Relaxed surfaces of Ca2Ir2O7 (Fd-3m)

Miller indices refer to the conventional cell with roughly a = 10.3 Å. A slab's termination, or an adsorbate's site, needn't be the most stable one. Unless it was free, the lattice is the bulk crystal's, which may come from another functional.

A (110) slab (12 Ca, 12 Ir and 42 O atoms, net moment 3.7 μB), relaxed in r2SCAN with the first 32 atoms held:
66
Lattice="7.2052 0 0 0 10.1891 0 0 0 25.8268" pbc="T T F"
Ir 0 0.001 11.112
Ir 3.603 0.001 11.112
O 1.801 0.735 11.112
O 5.404 3.283 11.112
O 1.801 3.822 11.112
Ca 0 5.095 11.112
Ca 3.603 5.095 11.112
O 5.404 6.369 11.112
O 1.801 6.907 11.112
O 5.404 9.456 11.112
O 3.984 1.274 12.532
O 6.824 1.274 12.532
O 0.381 8.916 12.533
O 3.222 8.916 12.533
Ca 1.801 2.548 12.913
Ir 5.404 2.548 12.913
Ir 1.801 7.643 12.913
Ca 5.404 7.643 12.913
O 3.984 3.822 13.295
O 6.824 3.822 13.295
O 0.381 6.369 13.294
O 3.222 6.369 13.294
Ca 0 0.001 14.714
Ca 3.603 0.001 14.714
O 1.801 1.275 14.715
O 5.404 1.813 14.714
O 1.801 4.362 14.714
Ir 0 5.096 14.714
Ir 3.603 5.096 14.714
O 5.404 5.83 14.715
O 1.801 8.378 14.714
O 5.404 8.917 14.714
O 5.404 8.927 7.399
O 1.801 1.241 7.551
O 5.404 1.691 7.585
O 1.801 8.451 7.572
Ca 0.041 0.056 7.652
Ca 3.561 0.056 7.652
O 4.015 3.708 8.942
O 6.793 3.708 8.942
O 0.401 6.478 8.956
O 3.202 6.478 8.956
Ir 5.404 2.584 9.198
Ca 1.801 2.651 9.237
Ir 1.801 7.6 9.19
Ca 5.404 7.577 9.313
O 3.988 1.26 9.732
O 6.82 1.26 9.732
O 0.364 8.932 9.71
O 3.239 8.932 9.71
O 3.897 3.813 16.102
O 6.91 3.813 16.102
O 0.295 6.378 16.102
O 3.308 6.378 16.102
Ca 1.801 2.646 16.41
Ca 5.404 7.545 16.41
Ir 5.404 2.697 16.473
Ir 1.801 7.494 16.473
O 3.997 1.768 17.42
O 6.811 1.768 17.42
O 0.394 8.423 17.421
O 3.208 8.423 17.421
Ir 0 0.001 17.837
Ir 3.603 0.001 17.837
O 1.801 0.514 17.856
O 5.404 9.677 17.857

A (110) slab (12 Ca, 12 Ir and 42 O atoms, net moment 3.5 μB), relaxed in r2SCAN with the first 36 atoms held:
66
Lattice="7.2052 0 0 0 10.1891 0 0 0 25.8268" pbc="T T F"
O 5.404 8.927 6.149
O 1.801 1.241 6.301
O 5.404 1.691 6.335
O 1.801 8.451 6.322
Ca 0.041 0.056 6.402
Ca 3.561 0.056 6.402
O 4.015 3.708 7.692
O 6.793 3.708 7.692
O 0.401 6.478 7.706
O 3.202 6.478 7.706
Ir 5.404 2.584 7.948
Ir 1.801 7.6 7.94
Ca 1.801 2.651 7.987
Ca 5.404 7.577 8.063
O 3.988 1.26 8.482
O 6.82 1.26 8.482
O 0.364 8.932 8.46
O 3.239 8.932 8.46
Ir 0 0.001 9.862
Ir 3.603 0.001 9.862
O 1.801 0.735 9.862
O 5.404 3.283 9.862
O 1.801 3.822 9.862
Ca 0 5.095 9.862
Ca 3.603 5.095 9.862
O 5.404 6.369 9.862
O 1.801 6.907 9.862
O 5.404 9.456 9.862
O 3.984 1.274 11.282
O 6.824 1.274 11.282
O 0.381 8.916 11.283
O 3.222 8.916 11.283
Ca 1.801 2.548 11.663
Ir 5.404 2.548 11.663
Ir 1.801 7.643 11.663
Ca 5.404 7.643 11.663
O 3.964 3.803 12
O 6.843 3.803 12
O 0.359 6.39 12.002
O 3.244 6.39 12.002
Ca 0 0.001 13.283
Ca 3.603 0.001 13.283
O 1.801 4.341 13.427
Ir 0 5.095 13.41
Ir 3.602 5.095 13.41
O 5.404 5.849 13.435
O 5.404 1.744 13.536
O 1.801 8.449 13.535
O 1.801 1.294 13.566
O 5.404 8.897 13.565
O 3.912 3.816 14.808
O 6.896 3.816 14.808
O 0.311 6.374 14.81
O 3.291 6.374 14.81
Ca 1.801 2.666 15.187
Ir 5.404 2.704 15.228
Ir 1.801 7.489 15.227
Ca 5.404 7.526 15.187
O 4 1.772 16.178
O 6.808 1.772 16.178
O 0.397 8.422 16.174
O 3.206 8.422 16.174
Ir 0 0.001 16.572
Ir 3.603 0.001 16.572
O 1.801 0.502 16.597
O 5.404 9.691 16.599

A (110) slab (12 Ca, 12 Ir and 42 O atoms, net moment 3.7 μB), relaxed in r2SCAN with the first 34 atoms held:
66
Lattice="7.2052 0 0 0 10.1891 0 0 0 25.8268" pbc="T T F"
Ir 0 0.001 6.74
Ir 3.603 0.001 6.74
O 1.801 0.514 6.72
O 5.404 9.677 6.72
O 3.997 1.768 7.156
O 6.811 1.768 7.156
O 0.394 8.423 7.156
O 3.208 8.423 7.156
Ir 5.404 2.697 8.103
Ir 1.801 7.494 8.103
Ca 1.801 2.646 8.167
Ca 5.404 7.545 8.167
O 3.897 3.813 8.475
O 6.91 3.813 8.475
O 0.295 6.378 8.475
O 3.308 6.378 8.475
Ca 0 0.001 9.862
Ca 3.603 0.001 9.862
O 1.801 1.275 9.862
O 5.404 1.813 9.862
O 1.801 4.362 9.862
Ir 0 5.096 9.862
Ir 3.603 5.096 9.862
O 5.404 5.83 9.862
O 1.801 8.378 9.862
O 5.404 8.917 9.862
O 3.984 3.822 11.282
O 6.824 3.822 11.282
O 0.381 6.369 11.283
O 3.222 6.369 11.283
Ca 1.801 2.548 11.663
Ir 5.404 2.548 11.663
Ir 1.801 7.643 11.663
Ca 5.404 7.643 11.663
O 3.977 1.252 11.98
O 6.831 1.252 11.98
O 0.37 8.935 11.986
O 3.232 8.935 11.986
Ir 0.001 0.001 13.422
Ir 3.602 0.001 13.422
O 1.801 0.745 13.404
O 5.404 3.279 13.45
O 5.404 9.421 13.412
O 1.801 3.814 13.483
Ca 0 5.095 13.543
Ca 3.602 5.095 13.543
O 5.404 6.372 13.478
O 1.801 6.931 13.452
O 3.994 1.255 14.809
O 6.814 1.255 14.809
O 0.369 8.943 14.837
O 3.234 8.943 14.837
Ca 5.404 7.608 15.249
Ca 1.801 2.64 15.343
Ir 5.404 2.569 15.36
Ir 1.801 7.623 15.373
O 4.017 3.697 15.631
O 6.791 3.697 15.631
O 0.403 6.493 15.614
O 3.2 6.493 15.614
Ca 0.041 0.054 16.911
Ca 3.562 0.054 16.911
O 1.801 1.236 17.021
O 5.404 1.672 16.973
O 1.801 8.468 16.993
O 5.404 8.934 17.173

A (110) slab with H added as an adsorbate (12 Ca, 1 H, 12 Ir and 42 O atoms, net moment 2.6 μB), relaxed in r2SCAN with the first 34 atoms held:
67
Lattice="7.2052 0 0 0 10.1891 0 0 0 25.8268" pbc="T T F"
Ir 0 0.001 6.74
Ir 3.603 0.001 6.74
O 1.801 0.514 6.72
O 5.404 9.677 6.72
O 3.997 1.768 7.156
O 6.811 1.768 7.156
O 0.394 8.423 7.156
O 3.208 8.423 7.156
Ir 5.404 2.697 8.103
Ir 1.801 7.494 8.103
Ca 1.801 2.646 8.167
Ca 5.404 7.545 8.167
O 3.897 3.813 8.475
O 6.91 3.813 8.475
O 0.295 6.378 8.475
O 3.308 6.378 8.475
Ca 0 0.001 9.862
Ca 3.603 0.001 9.862
O 1.801 1.275 9.862
O 5.404 1.813 9.862
O 1.801 4.362 9.862
Ir 0 5.096 9.862
Ir 3.603 5.096 9.862
O 5.404 5.83 9.862
O 1.801 8.378 9.862
O 5.404 8.917 9.862
O 3.984 3.822 11.282
O 6.824 3.822 11.282
O 0.381 6.369 11.283
O 3.222 6.369 11.283
Ca 1.801 2.548 11.663
Ir 5.404 2.548 11.663
Ir 1.801 7.643 11.663
Ca 5.404 7.643 11.663
O 3.976 1.253 11.978
O 6.832 1.254 11.978
O 0.37 8.936 11.987
O 3.232 8.936 11.987
Ir 0.001 0.003 13.42
Ir 3.601 0.003 13.42
O 1.801 0.736 13.419
O 5.404 9.417 13.413
O 5.404 3.276 13.454
O 1.802 3.81 13.488
Ca 3.604 5.091 13.548
Ca 7.204 5.091 13.548
O 5.404 6.365 13.472
O 1.801 6.938 13.455
O 3.995 1.255 14.809
O 6.813 1.255 14.809
O 0.349 8.937 14.845
O 3.252 8.937 14.845
Ca 5.404 7.637 15.204
Ca 1.802 2.642 15.357
Ir 5.404 2.569 15.364
Ir 1.801 7.622 15.376
O 4.017 3.699 15.636
O 6.791 3.698 15.636
O 0.404 6.489 15.623
O 3.198 6.488 15.624
Ca 0.03 0.042 16.885
Ca 3.575 0.041 16.885
O 1.803 1.218 17.012
O 5.405 1.673 16.975
O 1.802 8.479 16.991
O 5.406 8.81 17.265
H 5.405 8.162 17.974
